Relaxed surfaces of AlBeSiNi3 (P3m1)

Miller indices refer to the conventional cell with roughly a = 3.9 Å, c = 4.8 Å. A slab's termination, or an adsorbate's site, needn't be the most stable one. Unless it was free, the lattice is the bulk crystal's, which may come from another functional.

A (11-20) slab (4 Al, 4 Be, 12 Ni and 4 Si atoms), relaxed in RPBE:
24
Lattice="4.894 0 0 0 6.8484 0 0 0 19.9109" pbc="T T F"
Al 4.889 3.435 6.826
Ni 0.909 1.131 7.02
Si 3.289 1.146 6.951
Ni 4.025 5.751 7.043
Ni 2.411 3.356 7.144
Be 1.636 5.679 7.147
Al 0.052 0.014 8.93
Si 3.23 4.6 8.895
Ni 2.463 0.049 9.032
Be 1.538 2.256 8.953
Ni 3.977 2.294 9.039
Ni 0.845 4.531 8.979
Ni 0.845 1.106 10.932
Ni 2.463 3.474 10.878
Ni 3.977 5.719 10.872
Si 3.23 1.176 11.016
Al 0.052 3.439 10.981
Be 1.538 5.68 10.958
Be 1.636 2.255 12.764
Ni 2.411 6.78 12.767
Ni 4.025 2.327 12.868
Ni 0.909 4.555 12.89
Si 3.289 4.57 12.96
Al 4.889 0.011 13.085

A (11-20) slab with CO added as an adsorbate (8 Al, 8 Be, 1 C, 24 Ni, 1 O and 8 Si atoms), relaxed in RPBE with the first 24 atoms held:
50
Lattice="4.894 6.8484 0 -4.894 6.8484 0 0 0 19.9109" pbc="T T F"
Al -0.005 3.435 5.576
Al -0.005 10.283 5.576
Si -1.605 7.994 5.701
Si 3.289 7.994 5.701
Ni -0.868 5.751 5.793
Ni 4.025 5.751 5.793
Ni -3.985 7.979 5.77
Ni 0.909 7.979 5.77
Be -3.258 5.679 5.897
Be 1.636 5.679 5.897
Ni -2.483 10.204 5.894
Ni 2.411 10.204 5.894
Si -1.664 4.6 7.645
Si 3.23 4.6 7.645
Be 1.538 2.256 7.703
Ni 0.845 4.531 7.729
Al -4.842 6.863 7.68
Al 0.052 6.863 7.68
Be 1.538 9.104 7.703
Ni 0.845 11.379 7.729
Ni -0.917 2.294 7.789
Ni -2.431 6.898 7.782
Ni 2.463 6.898 7.782
Ni -0.917 9.143 7.789
Ni -2.405 3.457 9.626
Ni -0.902 5.685 9.598
Ni 4.004 5.687 9.597
Al 0.087 3.419 9.721
Be -3.343 5.648 9.672
Be 1.577 5.651 9.695
Ni -4.004 7.934 9.681
Ni 0.867 7.951 9.725
Ni -2.393 10.29 9.661
Si -1.598 8.024 9.791
Si 3.275 8 9.76
Al 0.067 10.247 9.759
Ni -2.455 6.702 11.457
Ni 2.463 6.755 11.507
Be -3.221 9.051 11.484
Be 1.761 9.1 11.499
Ni -0.793 2.294 11.615
Ni 0.965 11.39 11.627
Si -1.548 4.517 11.723
Ni 0.993 4.47 11.651
Si -1.54 11.416 11.662
Al 0.048 6.729 11.756
Al -4.857 6.825 11.831
Ni -0.687 9.091 11.876
C -0.656 8.907 13.651
O -0.657 8.843 14.807

A (11-20) slab with CO added as an adsorbate (8 Al, 8 Be, 1 C, 24 Ni, 1 O and 8 Si atoms), relaxed in RPBE with the first 24 atoms held:
50
Lattice="4.894 6.8484 0 -4.894 6.8484 0 0 0 19.9109" pbc="T T F"
Al -0.005 3.435 5.576
Al -0.005 10.283 5.576
Si -1.605 7.994 5.701
Si 3.289 7.994 5.701
Ni -0.868 5.751 5.793
Ni 4.025 5.751 5.793
Ni -3.985 7.979 5.77
Ni 0.909 7.979 5.77
Be -3.258 5.679 5.897
Be 1.636 5.679 5.897
Ni -2.483 10.204 5.894
Ni 2.411 10.204 5.894
Si -1.664 4.6 7.645
Si 3.23 4.6 7.645
Be 1.538 2.256 7.703
Ni 0.845 4.531 7.729
Al -4.842 6.863 7.68
Al 0.052 6.863 7.68
Be 1.538 9.104 7.703
Ni 0.845 11.379 7.729
Ni -0.917 2.294 7.789
Ni -2.431 6.898 7.782
Ni 2.463 6.898 7.782
Ni -0.917 9.143 7.789
Ni -2.451 3.495 9.636
Ni 3.984 5.716 9.617
Al 0.028 3.466 9.719
Ni 2.455 3.458 9.66
Be -3.354 5.702 9.741
Be 1.55 5.683 9.689
Ni -0.969 5.758 9.66
Ni -4.038 7.967 9.682
Si -1.679 8.028 9.705
Ni 0.814 7.976 9.69
Si 3.219 8.036 9.745
Al 0.031 10.29 9.784
Be 1.5 2.3 11.508
Ni 2.437 6.796 11.503
Be 1.647 9.108 11.496
Ni -0.885 2.337 11.604
Ni 0.93 4.544 11.64
Si -1.601 4.584 11.709
Ni -2.426 6.92 11.683
Ni -1.046 9.074 11.731
Si -1.581 11.439 11.699
Ni 0.934 11.44 11.663
Al -0.008 0.021 11.813
Al 0.08 6.809 11.763
C -1.936 8.071 13.145
O -2.024 8.147 14.321

A (01-12) slab (4 Al, 4 Be, 12 Ni and 4 Si atoms), relaxed in RPBE with the first 12 atoms held:
24
Lattice="3.9539 0 0 0 8.4173 0 0 0 20.1323" pbc="T T F"
Al 1.977 2.814 9.019
Ni 0 4.244 8.981
Ni 0 7.002 9.048
Be 1.977 5.552 9.114
Si 1.977 8.39 9.069
Ni 0 1.31 9.161
Ni 1.977 1.371 11.039
Al 0 5.6 11.01
Ni 1.977 7.03 10.972
Si 0 2.759 11.06
Be 0 8.338 11.105
Ni 1.977 4.096 11.151
Al 0 0.009 6.812
Si 0 5.591 7.041
Ni 1.977 1.347 7.179
Be 0 2.723 7.244
Ni 1.977 4.31 7.161
Ni 1.977 6.924 7.214
Ni 0 1.377 12.869
Be 1.977 2.702 12.963
Ni 0 4.164 12.969
Ni 0 6.925 13.003
Si 1.977 5.548 13.085
Al 1.977 8.414 13.189

A (01-12) slab (4 Al, 4 Be, 12 Ni and 4 Si atoms), relaxed in RPBE with the first 12 atoms held:
24
Lattice="3.9539 0 0 0 8.4173 0 0 0 20.1323" pbc="T T F"
Al 0 0.009 5.562
Si 0 5.591 5.791
Ni 1.977 1.347 5.929
Ni 1.977 4.31 5.911
Be 0 2.723 5.994
Ni 1.977 6.924 5.964
Ni 0 4.244 7.731
Al 1.977 2.814 7.769
Ni 0 7.002 7.798
Si 1.977 8.39 7.819
Ni 0 1.31 7.911
Be 1.977 5.552 7.864
Ni 1.977 7.052 9.737
Ni 1.977 1.326 9.756
Si 0 2.767 9.834
Ni 1.977 4.158 9.782
Al 0 5.625 9.753
Be 0 8.326 9.89
Ni 0 1.376 11.619
Be 1.977 2.746 11.634
Ni 0 4.182 11.695
Si 1.977 5.537 11.816
Ni 0 6.924 11.769
Al 1.977 0.004 11.947

A (01-12) slab (4 Al, 4 Be, 12 Ni and 4 Si atoms), relaxed in RPBE with the first 12 atoms held:
24
Lattice="3.9539 0 0 0 8.4173 0 0 0 20.1323" pbc="T T F"
Al 1.977 8.414 5.693
Si 1.977 5.548 5.797
Be 1.977 2.702 5.919
Ni 0 4.164 5.913
Ni 0 6.925 5.88
Ni 0 1.377 6.013
Ni 1.977 4.096 7.731
Ni 1.977 1.371 7.844
Si 0 2.759 7.823
Be 0 8.338 7.777
Al 0 5.6 7.872
Ni 1.977 7.03 7.911
Ni 0 1.273 9.689
Ni 0 4.239 9.83
Be 1.977 5.564 9.756
Ni 0 7.003 9.82
Si 1.977 8.352 9.838
Al 1.977 2.817 9.868
Be 0 2.723 11.61
Ni 1.977 1.338 11.696
Ni 1.977 4.305 11.704
Ni 1.977 6.908 11.684
Si 0 5.568 11.812
Al 0 0 12.065

A (01-12) slab with CO added as an adsorbate (8 Al, 8 Be, 1 C, 24 Ni, 1 O and 8 Si atoms), relaxed in RPBE with the first 24 atoms held:
50
Lattice="7.9079 0 0 0 8.4173 0 0 0 20.1323" pbc="T T F"
Al 0 0.009 5.562
Al 3.954 0.009 5.562
Si 0 5.591 5.791
Si 3.954 5.591 5.791
Ni 1.977 1.347 5.929
Ni 5.931 1.347 5.929
Ni 1.977 4.31 5.911
Ni 5.931 4.31 5.911
Be 0 2.723 5.994
Be 3.954 2.723 5.994
Ni 1.977 6.924 5.964
Ni 5.931 6.924 5.964
Ni 0 4.244 7.731
Ni 3.954 4.244 7.731
Al 1.977 2.814 7.769
Al 5.931 2.814 7.769
Ni 0 7.002 7.798
Ni 3.954 7.002 7.798
Si 1.977 8.39 7.819
Si 5.931 8.39 7.819
Ni 0 1.31 7.911
Ni 3.954 1.31 7.911
Be 1.977 5.552 7.864
Be 5.931 5.552 7.864
Al 3.953 5.631 9.747
Ni 1.959 7.054 9.731
Ni 5.947 7.054 9.731
Ni 1.937 1.337 9.782
Ni 5.97 1.337 9.781
Si -0.001 2.779 9.763
Si 3.953 2.767 9.831
Ni 1.96 4.156 9.814
Ni 5.946 4.156 9.813
Al 7.907 5.621 9.776
Be 3.953 8.318 9.864
Be 7.907 8.346 9.984
Ni 3.953 1.332 11.594
Be 5.802 2.75 11.616
Be 2.105 2.75 11.616
Ni 3.954 4.215 11.687
Ni 0 1.547 11.75
Ni -0.001 4.061 11.795
Si 1.981 5.554 11.815
Si 5.926 5.555 11.815
Ni 0 6.881 11.809
Ni 3.953 6.946 11.758
Al 1.95 8.411 11.925
Al 5.957 8.411 11.924
C 7.904 2.759 13.236
O 7.902 2.768 14.413

A (01-12) slab with CO added as an adsorbate (8 Al, 8 Be, 1 C, 24 Ni, 1 O and 8 Si atoms), relaxed in RPBE with the first 24 atoms held:
50
Lattice="7.9079 0 0 0 8.4173 0 0 0 20.1323" pbc="T T F"
Al 1.977 8.414 5.693
Al 5.931 8.414 5.693
Si 1.977 5.548 5.797
Si 5.931 5.548 5.797
Be 1.977 2.702 5.919
Be 5.931 2.702 5.919
Ni 0 4.164 5.913
Ni 3.954 4.164 5.913
Ni 0 6.925 5.88
Ni 3.954 6.925 5.88
Ni 0 1.377 6.013
Ni 3.954 1.377 6.013
Ni 1.977 4.096 7.731
Ni 5.931 4.096 7.731
Ni 1.977 1.371 7.844
Ni 5.931 1.371 7.844
Si 0 2.759 7.823
Si 3.954 2.759 7.823
Be 0 8.338 7.777
Be 3.954 8.338 7.777
Al 0 5.6 7.872
Al 3.954 5.6 7.872
Ni 1.977 7.03 7.911
Ni 5.931 7.03 7.911
Ni 0.02 1.276 9.718
Ni 3.93 1.276 9.717
Al 1.975 2.816 9.836
Ni 0.016 4.245 9.848
Ni 3.933 4.245 9.849
Be 1.975 5.56 9.769
Be 5.929 5.577 9.757
Ni 0.018 7.003 9.83
Ni 3.933 7.003 9.83
Si 5.929 8.344 9.826
Al 5.929 2.813 9.852
Si 1.975 8.362 9.894
Be 4.068 2.744 11.605
Be 7.787 2.744 11.605
Ni 5.927 1.307 11.684
Ni 5.928 4.315 11.684
Ni 1.974 6.842 11.691
Ni 5.928 6.916 11.686
Si 3.953 5.561 11.818
Si 7.903 5.561 11.818
Ni 1.974 1.596 11.898
Ni 1.975 4.161 11.853
Al 0.04 0.011 12.036
Al 3.907 0.011 12.036
C 1.974 2.895 13.307
O 1.974 2.926 14.485

A (01-12) slab with CO added as an adsorbate (8 Al, 8 Be, 1 C, 24 Ni, 1 O and 8 Si atoms), relaxed in RPBE with the first 24 atoms held:
50
Lattice="7.9079 0 0 0 8.4173 0 0 0 20.1323" pbc="T T F"
Al 0 0.009 5.562
Al 3.954 0.009 5.562
Si 0 5.591 5.791
Si 3.954 5.591 5.791
Ni 1.977 1.347 5.929
Ni 5.931 1.347 5.929
Ni 1.977 4.31 5.911
Ni 5.931 4.31 5.911
Be 0 2.723 5.994
Be 3.954 2.723 5.994
Ni 1.977 6.924 5.964
Ni 5.931 6.924 5.964
Ni 0 4.244 7.731
Ni 3.954 4.244 7.731
Al 1.977 2.814 7.769
Al 5.931 2.814 7.769
Ni 0 7.002 7.798
Ni 3.954 7.002 7.798
Si 1.977 8.39 7.819
Si 5.931 8.39 7.819
Ni 0 1.31 7.911
Ni 3.954 1.31 7.911
Be 1.977 5.552 7.864
Be 5.931 5.552 7.864
Al 0 5.627 9.749
Ni 1.968 7.046 9.72
Ni 5.94 7.046 9.72
Ni 1.935 1.33 9.796
Ni 5.973 1.33 9.796
Si 0 2.736 9.845
Si 3.954 2.769 9.825
Ni 1.968 4.162 9.783
Ni 5.94 4.162 9.783
Al 3.954 5.626 9.75
Be 3.954 8.318 9.873
Be 0 8.376 9.975
Ni 3.954 1.359 11.599
Be 2.057 2.776 11.594
Be 5.851 2.776 11.594
Ni 0 4.193 11.677
Ni 3.954 4.199 11.693
Si 1.98 5.539 11.822
Si 5.928 5.539 11.822
Ni 0 6.897 11.776
Ni 3.954 6.915 11.77
Ni 0 1.464 11.881
Al 1.987 8.385 11.903
Al 5.921 8.385 11.903
C 0 1.961 13.587
O 0 2.226 14.717
